Relaxed structures from a DFT study of the gas-phase insertion Ga(CH3)3 + SiH2 → Ga(SiH2CH3)(CH3)2

They can include metastable forms and fragments. Learned potentials proposed many of the starting structures.

A free molecule (3 C, 1 Ga, 11 H and 1 Si atoms, singlet), relaxed in ωB97X-D3(BJ):
16
pbc="F F F"
Ga -0.506 0.661 0.023
C -1.891 -0.382 0.972
H -2.178 0.125 1.908
H -1.579 -1.408 1.215
H -2.803 -0.439 0.352
C -0.918 2.554 -0.35
H -1.837 2.625 -0.957
H -1.122 3.088 0.593
H -0.114 3.085 -0.88
C 1.724 -2.141 -0.083
H 0.9 -2.75 -0.488
H 1.676 -2.205 1.016
H 2.674 -2.591 -0.41
Si 1.565 -0.353 -0.65
H 2.721 0.433 -0.121
H 1.688 -0.302 -2.14
